Relaxed structures from a DFT study of these cases:
- tetrakis(dimethylamido)titanium adsorbed on a full inhibitor layer of bis(dimethylamino)dimethylsilane (bound by SiMe2(NMe2)2 → SiC6H17N2* + ½ H2; 1.9 per nm²) on bare Ru(0001)
- the reaction Ti(NMe2)4 → C8H23N4Ti* + H* (by C-H scission; Ti(NMe2)4 = tetrakis(dimethylamido)titanium) at a full inhibitor layer of bis(dimethylamino)dimethylsilane (bound by SiMe2(NMe2)2 → SiC6H17N2* + ½ H2; 1.9 per nm²) on bare Ru(0001)
- the reaction Ti(NMe2)4 → Ti(NMe2)3* + NMe2* (Ti(NMe2)4 = tetrakis(dimethylamido)titanium) at a full inhibitor layer of bis(dimethylamino)dimethylsilane (bound by SiMe2(NMe2)2 → SiC6H17N2* + ½ H2; 1.9 per nm²) on bare Ru(0001)
- the reaction [C6H17N2Si]* + Ti(NMe2)4 → NMe2* + [C6H17N2Si]Ti(NMe2)3* (Ti(NMe2)4 = tetrakis(dimethylamido)titanium) at a full inhibitor layer of bis(dimethylamino)dimethylsilane (bound by SiMe2(NMe2)2 → SiC6H17N2* + ½ H2; 1.9 per nm²) on bare Ru(0001)
- tetrakis(dimethylamido)titanium adsorbed on a full inhibitor layer of bis(dimethylamino)dimethylsilane (bound by SiMe2(NMe2)2 → SiC6H17N2* + ½ H2; 1.9 per nm²), less one molecule per cell, on bare Ru(0001)
- the reaction Ti(NMe2)4 → C8H23N4Ti* + H* (by C-H scission; Ti(NMe2)4 = tetrakis(dimethylamido)titanium) at a full inhibitor layer of bis(dimethylamino)dimethylsilane (bound by SiMe2(NMe2)2 → SiC6H17N2* + ½ H2; 1.9 per nm²), less one molecule per cell, on bare Ru(0001)
- the reaction Ti(NMe2)4 → Ti(NMe2)3* + NMe2* (Ti(NMe2)4 = tetrakis(dimethylamido)titanium) at a full inhibitor layer of bis(dimethylamino)dimethylsilane (bound by SiMe2(NMe2)2 → SiC6H17N2* + ½ H2; 1.9 per nm²), less one molecule per cell, on bare Ru(0001)
- the reaction [C6H17N2Si]* + Ti(NMe2)4 → NMe2* + [C6H17N2Si]Ti(NMe2)3* (Ti(NMe2)4 = tetrakis(dimethylamido)titanium) at a full inhibitor layer of bis(dimethylamino)dimethylsilane (bound by SiMe2(NMe2)2 → SiC6H17N2* + ½ H2; 1.9 per nm²), less one molecule per cell, on bare Ru(0001)

They can include metastable forms and reference structures, such as a clean host or a free molecule. Learned potentials proposed many of the starting structures, and made any amorphous part.

A slab (C18H51N6Ru100Si3), relaxed in r2SCAN+rVV10 with the first 50 atoms held:
178
Lattice="13.485 0 0 -6.7425 11.6784 0 0 0 25" pbc="T T F"
Ru 0 1.557 6
Ru 2.697 1.557 6
Ru 5.394 1.557 6
Ru 8.091 1.557 6
Ru 10.788 1.557 6
Ru -1.349 3.893 6
Ru 1.348 3.893 6
Ru 4.045 3.893 6
Ru 6.742 3.893 6
Ru 9.439 3.893 6
Ru -2.697 6.229 6
Ru 0 6.229 6
Ru 2.697 6.229 6
Ru 5.394 6.229 6
Ru 8.091 6.229 6
Ru -4.046 8.564 6
Ru -1.349 8.564 6
Ru 1.348 8.564 6
Ru 4.045 8.564 6
Ru 6.742 8.564 6
Ru -5.394 10.9 6
Ru -2.697 10.9 6
Ru 0 10.9 6
Ru 2.697 10.9 6
Ru 5.394 10.9 6
Ru 1.348 0.779 8.126
Ru 4.045 0.779 8.126
Ru 6.742 0.779 8.126
Ru 9.439 0.779 8.126
Ru 12.136 0.779 8.126
Ru 0 3.114 8.126
Ru 2.697 3.114 8.126
Ru 5.394 3.114 8.126
Ru 8.091 3.114 8.126
Ru 10.788 3.114 8.126
Ru -1.349 5.45 8.126
Ru 1.348 5.45 8.126
Ru 4.045 5.45 8.126
Ru 6.742 5.45 8.126
Ru 9.439 5.45 8.126
Ru -2.697 7.786 8.126
Ru 0 7.786 8.126
Ru 2.697 7.786 8.126
Ru 5.394 7.786 8.126
Ru 8.091 7.786 8.126
Ru -4.046 10.121 8.126
Ru -1.349 10.121 8.126
Ru 1.348 10.121 8.126
Ru 4.045 10.121 8.126
Ru 6.742 10.121 8.126
Ru 2.698 1.558 10.249
Ru 1.347 3.89 10.248
Ru -0.004 6.223 10.25
Ru -4.045 8.566 10.24
Ru -1.352 8.561 10.238
Ru 1.356 8.57 10.246
Ru 6.747 8.57 10.245
Ru -5.396 10.902 10.247
Ru -2.703 10.904 10.245
Ru 0.014 10.891 10.226
Ru 2.693 10.891 10.242
Ru 5.392 10.906 10.248
Ru -0.008 1.56 10.265
Ru 5.401 1.562 10.27
Ru 8.086 1.553 10.258
Ru 10.8 1.562 10.254
Ru -1.347 3.882 10.252
Ru 4.06 3.891 10.271
Ru 6.732 3.91 10.279
Ru 9.443 3.89 10.257
Ru -2.7 6.229 10.252
Ru 2.704 6.224 10.256
Ru 5.399 6.22 10.254
Ru 8.086 6.231 10.26
Ru 4.041 8.57 10.253
Ru 1.385 0.748 12.282
Ru 6.751 0.731 12.308
Ru 4 0.784 12.288
Ru 9.428 0.778 12.274
Ru 2.705 3.082 12.276
Ru 8.097 3.12 12.278
Ru -1.366 5.487 12.278
Ru 1.345 5.479 12.27
Ru 9.448 5.476 12.286
Ru -0.005 7.744 12.281
Ru -2.705 7.775 12.294
Ru 2.679 7.81 12.291
Ru 5.38 7.827 12.278
Ru 8.142 7.833 12.28
Ru -4.062 10.132 12.301
Ru -1.356 10.109 12.29
Ru 4.016 10.085 12.28
Ru 6.756 10.116 12.284
Ru 12.132 0.746 12.37
Ru 0.023 3.126 12.369
Ru 5.408 3.102 12.401
Ru 10.753 3.142 12.359
Ru 4.01 5.457 12.351
Ru 6.766 5.52 12.391
Ru 1.323 10.099 12.398
H -1.073 10.2 14.1
C 0.041 10.58 14.073
H -0.065 11.67 14.333
H 7.787 3.302 14.437
H 5.297 7.549 14.424
H 9.797 0.784 14.462
C 10.598 3.289 14.515
C 3.789 5.452 14.5
N 11.937 0.666 14.615
N 0.04 3.194 14.642
H 7.018 8.016 14.632
H 3.724 10.817 14.636
H 2.115 3.143 14.727
N 5.701 3.155 14.714
H 0.872 5.136 14.712
N 6.688 5.927 14.684
H 10.621 4.333 14.844
H 2.976 4.804 14.834
H -0.891 5.11 14.76
H 4.854 1.242 14.933
H 1.383 1.564 14.888
H 7.214 1.695 14.915
H 9.678 2.852 14.909
H 3.547 6.449 14.887
H -0.437 7.566 14.885
H 5.902 10.39 14.892
C 10.581 0.182 14.954
H 8.662 6.579 14.993
C 6.24 7.313 14.951
H 1.319 7.53 15.019
H -6.326 11.612 15.007
C 7.07 2.763 15.073
C 0.007 4.596 15.113
Si 12.022 2.377 15.168
C 1.274 2.608 15.178
Si 5.351 4.847 15.206
H 8.454 4.851 15.23
H -2.399 10.863 15.319
C 6.125 11.396 15.267
C 4.796 2.22 15.417
H 3.769 2.563 15.352
C 7.986 5.814 15.391
C 0.41 7.883 15.512
Si 0.338 9.731 15.736
H 3.033 8.742 15.875
H 10.402 0.231 16.033
H 6.049 7.477 16.023
H 7.306 2.995 16.122
H 0.052 4.647 16.211
H 1.332 2.711 16.271
H -3.007 9.54 16.309
C -2.369 10.44 16.323
H 5.997 11.404 16.358
H 5.079 2.116 16.473
H 7.858 5.979 16.469
H 0.313 7.375 16.479
N 1.734 10.208 16.649
C 2.869 9.314 16.791
N -1.017 10.14 16.754
H 3.784 9.887 16.981
H -2.837 11.165 17.006
C 12.099 2.319 17.052
C 5.349 4.852 17.093
H -0.498 1.833 17.463
H 11.226 1.797 17.453
H -1.422 3.336 17.451
H 4.442 4.362 17.455
H 5.317 5.879 17.467
H 7.523 0.149 17.569
H 9.296 0.203 17.646
H 6.205 4.36 17.561
H 2.748 8.605 17.627
C 1.678 11.219 17.683
H -1.688 8.661 18.117
C -1.028 9.542 18.078
H -0.027 9.221 18.369
H 1.659 10.779 18.692
H -1.387 10.255 18.833

A slab (C20H58N8Ru100Si2Ti), relaxed in r2SCAN+rVV10 with the first 50 atoms held:
189
Lattice="13.485 0 0 -6.7425 11.6784 0 0 0 27.5" pbc="T T F"
Ru 0 1.557 6
Ru 2.697 1.557 6
Ru 5.394 1.557 6
Ru 8.091 1.557 6
Ru 10.788 1.557 6
Ru -1.349 3.893 6
Ru 1.348 3.893 6
Ru 4.045 3.893 6
Ru 6.742 3.893 6
Ru 9.439 3.893 6
Ru -2.697 6.229 6
Ru 0 6.229 6
Ru 2.697 6.229 6
Ru 5.394 6.229 6
Ru 8.091 6.229 6
Ru -4.046 8.564 6
Ru -1.349 8.564 6
Ru 1.348 8.564 6
Ru 4.045 8.564 6
Ru 6.742 8.564 6
Ru -5.394 10.9 6
Ru -2.697 10.9 6
Ru 0 10.9 6
Ru 2.697 10.9 6
Ru 5.394 10.9 6
Ru 1.348 0.779 8.126
Ru 4.045 0.779 8.126
Ru 6.742 0.779 8.126
Ru 9.439 0.779 8.126
Ru 12.136 0.779 8.126
Ru 0 3.114 8.126
Ru 2.697 3.114 8.126
Ru 5.394 3.114 8.126
Ru 8.091 3.114 8.126
Ru 10.788 3.114 8.126
Ru -1.349 5.45 8.126
Ru 1.348 5.45 8.126
Ru 4.045 5.45 8.126
Ru 6.742 5.45 8.126
Ru 9.439 5.45 8.126
Ru -2.697 7.786 8.126
Ru 0 7.786 8.126
Ru 2.697 7.786 8.126
Ru 5.394 7.786 8.126
Ru 8.091 7.786 8.126
Ru -4.046 10.121 8.126
Ru -1.349 10.121 8.126
Ru 1.348 10.121 8.126
Ru 4.045 10.121 8.126
Ru 6.742 10.121 8.126
Ru 8.085 1.556 10.239
Ru 9.445 3.894 10.248
Ru -4.043 8.566 10.249
Ru -1.347 8.567 10.24
Ru 6.745 8.567 10.247
Ru -5.393 10.903 10.24
Ru 2.694 10.9 10.249
Ru 5.393 10.905 10.246
Ru -0.01 1.563 10.271
Ru 2.691 1.557 10.25
Ru 5.395 1.56 10.251
Ru 10.801 1.56 10.252
Ru -1.341 3.886 10.254
Ru 1.343 3.887 10.259
Ru 4.056 3.89 10.26
Ru 6.73 3.9 10.278
Ru -2.698 6.229 10.26
Ru -0.003 6.232 10.254
Ru 2.702 6.223 10.255
Ru 5.399 6.22 10.252
Ru 8.088 6.227 10.256
Ru 1.345 8.564 10.25
Ru 4.042 8.568 10.253
Ru -2.694 10.903 10.251
Ru -0.004 10.899 10.26
Ru 6.758 0.748 12.292
Ru 1.39 0.77 12.286
Ru 4.031 0.756 12.29
Ru 9.405 0.756 12.269
Ru 2.679 3.093 12.278
Ru 8.1 3.113 12.271
Ru 10.739 3.109 12.336
Ru -1.359 5.48 12.294
Ru 1.341 5.486 12.278
Ru 4.013 5.465 12.344
Ru 9.443 5.474 12.286
Ru -2.699 7.786 12.308
Ru 0.006 7.784 12.294
Ru 2.666 7.801 12.294
Ru 5.384 7.824 12.275
Ru 8.131 7.82 12.283
Ru -4.06 10.132 12.295
Ru -1.35 10.122 12.315
Ru 1.349 10.122 12.312
Ru 4.032 10.09 12.288
Ru 6.761 10.093 12.279
Ru 12.137 0.732 12.372
Ru 0.012 3.134 12.413
Ru 5.398 3.084 12.385
Ru 6.766 5.487 12.386
C 10.379 2.947 14.451
H -1.473 5.048 14.524
C 3.814 5.552 14.487
N 12.161 0.568 14.63
H 5.596 7.548 14.559
H -1.594 9.872 14.565
H 0.795 0.343 14.695
H 9.524 2.314 14.718
N 5.437 3.032 14.664
N -0.219 3.326 14.735
N 6.728 5.729 14.671
H 7.357 7.745 14.712
H 4.344 10.428 14.668
H 4.267 1.283 14.787
H 7.522 2.659 14.775
H 3.347 2.787 14.759
H 2.899 5.061 14.826
H 0.251 5.388 14.823
H 3.734 6.59 14.833
H 6.619 10.528 14.805
H 10.07 0.186 14.863
H 6.504 1.233 14.871
H 10.197 3.934 14.887
H 8.809 5.95 14.865
H -2.433 7.49 14.859
C 6.499 7.144 15.039
H 1.459 10.139 15.013
C -0.579 4.722 15.08
C 4.291 11.427 15.13
C 6.637 11.579 15.127
H 1.407 2.059 15.221
C 4.243 2.317 15.156
C 6.59 2.28 15.19
Si 11.893 2.26 15.172
H 8.225 4.313 15.168
Si 5.3 4.762 15.178
H 1.739 3.788 15.283
C 8.001 5.361 15.319
H 1.066 8.479 15.447
C 0.998 3.023 15.506
C -1.922 10.008 15.628
H -2.974 10.33 15.57
H 2.67 9.12 15.83
C 1.598 9.373 15.803
C -2.634 7.748 15.921
H -3.691 8.053 15.968
H -1.32 10.822 16.045
H 6.391 7.26 16.128
H -0.789 4.837 16.154
H 4.354 11.304 16.219
H 6.692 11.606 16.225
H 4.207 2.296 16.255
H 6.627 2.311 16.289
H 7.97 5.576 16.396
N -1.763 8.796 16.382
H -2.502 6.839 16.516
H 0.806 3.044 16.587
H 8.319 0.162 16.821
C 11.817 2.189 17.056
C 5.322 4.738 17.064
H 2.151 6.974 17.118
N 1.092 9.808 17.085
H 1.463 5.354 17.292
H 10.875 1.72 17.354
H 4.411 4.267 17.442
H 5.318 5.762 17.447
H -0.858 1.64 17.541
H -1.677 3.199 17.475
H 6.175 4.222 17.513
C 1.67 11.032 17.566
Ti -0.343 8.711 17.67
C 1.561 6.337 17.779
H 2.743 10.921 17.785
N 0.27 6.925 18.048
H -0.746 5.113 18.46
H -2.713 10.462 18.478
H 1.168 11.349 18.482
H 2.138 6.179 18.705
C -0.537 6.095 18.915
H -1.499 6.571 19.127
N -1.004 9.546 19.255
C -2.164 10.388 19.418
H -1.882 11.405 19.734
H -0.038 5.901 19.878
H -2.849 9.992 20.184
H 0.609 8.736 20.326
C -0.266 9.372 20.487
H 0.09 10.336 20.883
H -0.882 8.906 21.27

A slab (C20H58N8Ru100Si2Ti), relaxed in r2SCAN+rVV10 with the first 50 atoms held:
189
Lattice="13.485 0 0 -6.7425 11.6784 0 0 0 27.5" pbc="T T F"
Ru 0 1.557 6
Ru 2.697 1.557 6
Ru 5.394 1.557 6
Ru 8.091 1.557 6
Ru 10.788 1.557 6
Ru -1.349 3.893 6
Ru 1.348 3.893 6
Ru 4.045 3.893 6
Ru 6.742 3.893 6
Ru 9.439 3.893 6
Ru -2.697 6.229 6
Ru 0 6.229 6
Ru 2.697 6.229 6
Ru 5.394 6.229 6
Ru 8.091 6.229 6
Ru -4.046 8.564 6
Ru -1.349 8.564 6
Ru 1.348 8.564 6
Ru 4.045 8.564 6
Ru 6.742 8.564 6
Ru -5.394 10.9 6
Ru -2.697 10.9 6
Ru 0 10.9 6
Ru 2.697 10.9 6
Ru 5.394 10.9 6
Ru 1.348 0.779 8.126
Ru 4.045 0.779 8.126
Ru 6.742 0.779 8.126
Ru 9.439 0.779 8.126
Ru 12.136 0.779 8.126
Ru 0 3.114 8.126
Ru 2.697 3.114 8.126
Ru 5.394 3.114 8.126
Ru 8.091 3.114 8.126
Ru 10.788 3.114 8.126
Ru -1.349 5.45 8.126
Ru 1.348 5.45 8.126
Ru 4.045 5.45 8.126
Ru 6.742 5.45 8.126
Ru 9.439 5.45 8.126
Ru -2.697 7.786 8.126
Ru 0 7.786 8.126
Ru 2.697 7.786 8.126
Ru 5.394 7.786 8.126
Ru 8.091 7.786 8.126
Ru -4.046 10.121 8.126
Ru -1.349 10.121 8.126
Ru 1.348 10.121 8.126
Ru 4.045 10.121 8.126
Ru 6.742 10.121 8.126
Ru 2.691 1.557 10.25
Ru 8.085 1.555 10.239
Ru 9.446 3.893 10.249
Ru -4.043 8.566 10.249
Ru -1.348 8.568 10.239
Ru 1.345 8.564 10.25
Ru 6.745 8.567 10.247
Ru -5.393 10.903 10.241
Ru 2.694 10.899 10.247
Ru 5.393 10.905 10.246
Ru -0.009 1.563 10.271
Ru 5.395 1.56 10.251
Ru 10.801 1.56 10.251
Ru -1.341 3.885 10.253
Ru 1.344 3.887 10.257
Ru 4.056 3.89 10.26
Ru 6.731 3.9 10.276
Ru -2.698 6.229 10.261
Ru -0.003 6.232 10.254
Ru 2.702 6.223 10.256
Ru 5.399 6.221 10.251
Ru 8.088 6.227 10.257
Ru 4.042 8.568 10.254
Ru -2.694 10.903 10.252
Ru -0.005 10.898 10.259
Ru 6.757 0.744 12.29
Ru 1.391 0.769 12.286
Ru 4.032 0.755 12.292
Ru 9.403 0.757 12.267
Ru 2.682 3.092 12.277
Ru 8.101 3.112 12.27
Ru 10.74 3.112 12.34
Ru -1.359 5.483 12.294
Ru 1.342 5.486 12.279
Ru 4.015 5.463 12.342
Ru 9.444 5.475 12.287
Ru -2.696 7.786 12.307
Ru 0.004 7.786 12.296
Ru 2.665 7.802 12.295
Ru 5.384 7.823 12.276
Ru 8.133 7.821 12.283
Ru -4.058 10.133 12.297
Ru -1.349 10.12 12.312
Ru 1.348 10.122 12.311
Ru 4.031 10.089 12.287
Ru 6.761 10.096 12.28
Ru 12.136 0.734 12.372
Ru 0.014 3.133 12.409
Ru 5.399 3.083 12.383
Ru 6.767 5.489 12.384
C 10.404 2.995 14.462
C 3.816 5.531 14.483
H 5.574 7.543 14.544
N 12.131 0.575 14.629
H -1.399 5.065 14.553
H -1.762 9.747 14.627
H 0.755 0.281 14.728
H 9.538 2.386 14.746
H 7.563 2.7 14.697
N 5.471 3.028 14.66
N -0.187 3.308 14.725
N 6.728 5.737 14.67
H 7.334 7.76 14.709
H 4.264 10.465 14.661
H 10.025 0.253 14.818
H 4.345 1.251 14.8
H 3.391 2.733 14.812
H 2.908 5.028 14.821
H 0.335 5.358 14.819
H 3.724 6.565 14.836
H 6.529 10.497 14.814
H 6.579 1.254 14.869
H 10.252 3.991 14.885
H 8.805 5.987 14.864
C 6.48 7.151 15.031
H -2.541 7.405 14.981
C -0.505 4.71 15.089
H 1.422 10.192 15.084
C 4.228 11.47 15.111
C 6.578 11.546 15.142
H 1.418 1.998 15.16
C 4.307 2.282 15.179
C 6.657 2.311 15.158
Si 11.907 2.274 15.174
H 1.788 3.717 15.24
H 8.245 4.344 15.181
Si 5.31 4.755 15.177
C 8.005 5.389 15.321
H 1.044 8.512 15.44
C 1.036 2.966 15.468
C -1.953 9.903 15.716
H 2.656 9.135 15.814
C 1.583 9.389 15.829
H -2.996 10.256 15.782
H 6.361 7.269 16.119
C -2.652 7.646 16.058
H -1.286 10.699 16.059
H -0.687 4.824 16.168
H -3.702 7.95 16.202
H 4.262 11.355 16.202
H 6.614 11.565 16.241
H 4.304 2.251 16.279
H 6.739 2.372 16.253
H 7.971 5.613 16.397
N -1.747 8.689 16.461
H 0.866 2.977 16.554
H -2.474 6.729 16.629
H 2.218 6.96 16.947
H 8.301 0.126 16.981
C 11.837 2.206 17.058
C 5.33 4.731 17.063
N 1.11 9.753 17.145
H 1.658 5.3 17.183
H 10.902 1.727 17.362
H 4.42 4.257 17.441
H 5.323 5.755 17.447
H -0.83 1.671 17.545
H -1.671 3.218 17.471
H 6.184 4.217 17.511
C 1.712 6.297 17.65
Ti -0.282 8.581 17.692
C 1.688 10.956 17.675
H 2.77 10.849 17.852
N 0.398 6.795 17.983
H -0.429 4.907 18.46
H 2.351 6.196 18.543
H 1.215 11.215 18.623
H -2.826 9.971 18.757
C -0.293 5.911 18.895
H -1.283 6.303 19.145
N -0.957 9.255 19.344
C -2.216 9.884 19.656
H 0.262 5.775 19.837
H -2.07 10.892 20.075
H 0.836 8.617 20.23
H -2.782 9.306 20.404
C -0.107 9.101 20.505
H 0.137 10.072 20.961
H -0.585 8.486 21.283

A slab (C20H58N8Ru100Si2Ti), relaxed in r2SCAN+rVV10 with the first 50 atoms held:
189
Lattice="13.485 0 0 -6.7425 11.6784 0 0 0 27.5" pbc="T T F"
Ru 0 1.557 6
Ru 2.697 1.557 6
Ru 5.394 1.557 6
Ru 8.091 1.557 6
Ru 10.788 1.557 6
Ru -1.349 3.893 6
Ru 1.348 3.893 6
Ru 4.045 3.893 6
Ru 6.742 3.893 6
Ru 9.439 3.893 6
Ru -2.697 6.229 6
Ru 0 6.229 6
Ru 2.697 6.229 6
Ru 5.394 6.229 6
Ru 8.091 6.229 6
Ru -4.046 8.564 6
Ru -1.349 8.564 6
Ru 1.348 8.564 6
Ru 4.045 8.564 6
Ru 6.742 8.564 6
Ru -5.394 10.9 6
Ru -2.697 10.9 6
Ru 0 10.9 6
Ru 2.697 10.9 6
Ru 5.394 10.9 6
Ru 1.348 0.779 8.126
Ru 4.045 0.779 8.126
Ru 6.742 0.779 8.126
Ru 9.439 0.779 8.126
Ru 12.136 0.779 8.126
Ru 0 3.114 8.126
Ru 2.697 3.114 8.126
Ru 5.394 3.114 8.126
Ru 8.091 3.114 8.126
Ru 10.788 3.114 8.126
Ru -1.349 5.45 8.126
Ru 1.348 5.45 8.126
Ru 4.045 5.45 8.126
Ru 6.742 5.45 8.126
Ru 9.439 5.45 8.126
Ru -2.697 7.786 8.126
Ru 0 7.786 8.126
Ru 2.697 7.786 8.126
Ru 5.394 7.786 8.126
Ru 8.091 7.786 8.126
Ru -4.046 10.121 8.126
Ru -1.349 10.121 8.126
Ru 1.348 10.121 8.126
Ru 4.045 10.121 8.126
Ru 6.742 10.121 8.126
Ru 10.793 1.546 10.245
Ru 5.392 1.556 10.241
Ru 8.097 1.563 10.243
Ru -1.364 3.88 10.247
Ru 6.74 3.898 10.243
Ru 5.393 6.231 10.236
Ru -4.027 8.563 10.248
Ru -5.396 10.903 10.236
Ru 2.692 10.897 10.238
Ru 5.401 10.902 10.249
Ru -0.011 1.553 10.252
Ru 2.692 1.564 10.268
Ru 1.352 3.891 10.258
Ru 4.051 3.913 10.254
Ru 9.438 3.888 10.252
Ru -2.691 6.244 10.258
Ru -0.016 6.244 10.275
Ru 2.705 6.223 10.254
Ru 8.092 6.226 10.254
Ru -1.35 8.567 10.283
Ru 1.324 8.561 10.253
Ru 4.05 8.557 10.261
Ru 6.736 8.562 10.257
Ru -2.689 10.888 10.252
Ru -0.008 10.88 10.252
Ru 1.364 0.785 12.285
Ru 4.022 0.803 12.288
Ru 6.784 0.803 12.274
Ru 9.401 0.78 12.27
Ru 0.021 3.119 12.283
Ru 2.709 3.103 12.311
Ru 5.415 3.1 12.28
Ru 8.096 3.112 12.294
Ru 10.81 3.089 12.347
Ru -1.341 5.413 12.287
Ru 1.333 5.426 12.273
Ru 6.759 5.44 12.299
Ru 9.403 5.435 12.283
Ru 2.707 7.786 12.29
Ru 5.402 7.771 12.298
Ru 8.068 7.781 12.283
Ru -4.072 10.145 12.267
Ru 1.367 10.148 12.272
Ru 4.042 10.106 12.279
Ru 6.766 10.1 12.274
Ru 12.138 0.729 12.388
Ru 4.059 5.418 12.4
Ru -2.765 7.768 12.445
Ru 0.049 7.755 12.474
Ru -1.345 10.231 12.459
H 2.569 7.533 14.336
C 11.386 3.368 14.385
H 4.509 10.109 14.376
H 4.333 0.832 14.546
H -1.269 4.084 14.502
C 3.803 4.866 14.485
H 8.222 7.87 14.469
H 3.711 3.773 14.639
H 0.918 5.546 14.553
N 0.456 7.627 14.614
N -3.149 7.735 14.58
H 1.905 9.181 14.615
H 6.78 10.519 14.627
N -1.34 10.678 14.581
N 12.065 0.367 14.685
H 6.809 0.585 14.738
Ti -1.32 8.658 14.731
H -4.432 9.435 14.662
H 3.299 11.396 14.739
H 5.734 2.923 14.783
H 10.496 3.854 14.807
H 2.829 5.261 14.801
H 9.372 5.871 14.779
H 5.966 7.53 14.789
H -3.415 11.076 14.812
H 0.692 0.468 14.911
H 7.493 3.03 14.87
H -2.356 5.811 14.888
C 1.788 8.133 14.89
H 0.754 10.655 14.908
C -4.397 8.383 14.957
C 4.298 11.028 14.973
C -2.445 11.512 15.043
H 0.696 3.22 15.064
C 6.604 11.477 15.146
H -0.649 5.938 15.247
C 0.378 6.283 15.178
C -3.219 6.401 15.163
C -0.122 11.255 15.152
C 6.562 3.237 15.43
Si 11.694 1.964 15.524
H 4.43 7.937 15.541
C 5.335 7.341 15.668
N 6.465 4.629 15.776
Si 4.966 5.511 15.792
H 9.285 1.62 15.895
H 2.072 8.004 15.944
H -4.585 8.297 16.037
H 4.334 10.702 16.024
H 4.37 0.026 16.122
C 0.758 2.925 16.116
H 1.601 2.217 16.191
H 0.817 6.246 16.182
H -0.213 11.335 16.245
H 6.586 11.273 16.227
H 6.565 2.578 16.318
H -3.293 6.455 16.259
H 8.457 4.651 16.42
C 10.153 1.697 16.557
N -0.48 2.338 16.582
H 5.86 7.715 16.553
H 1.026 3.811 16.71
N -1.268 8.669 16.719
C 7.47 4.98 16.762
H -3.158 9.615 16.771
H 7.508 6.06 16.915
H 10.158 0.82 17.205
H 10.006 2.582 17.182
H 0.655 7.963 17.214
H 4.826 3.28 17.445
N 4.301 5.309 17.398
C -2.391 9.23 17.44
H 7.28 4.503 17.737
H 3.58 7.26 17.65
C -0.257 8.313 17.685
H 3.125 3.585 17.832
C -0.371 1.857 17.941
C 4.149 3.976 17.943
H 2.347 6.003 17.889
H 0.412 1.089 18.043
C 3.413 6.252 18.033
H -2.869 8.485 18.099
H -2.077 10.065 18.089
H 12.173 1.429 18.284
H 0.011 9.174 18.321
H -0.605 7.519 18.368
H -0.106 2.678 18.621
H 4.388 3.966 19.015
H 3.586 6.277 19.118
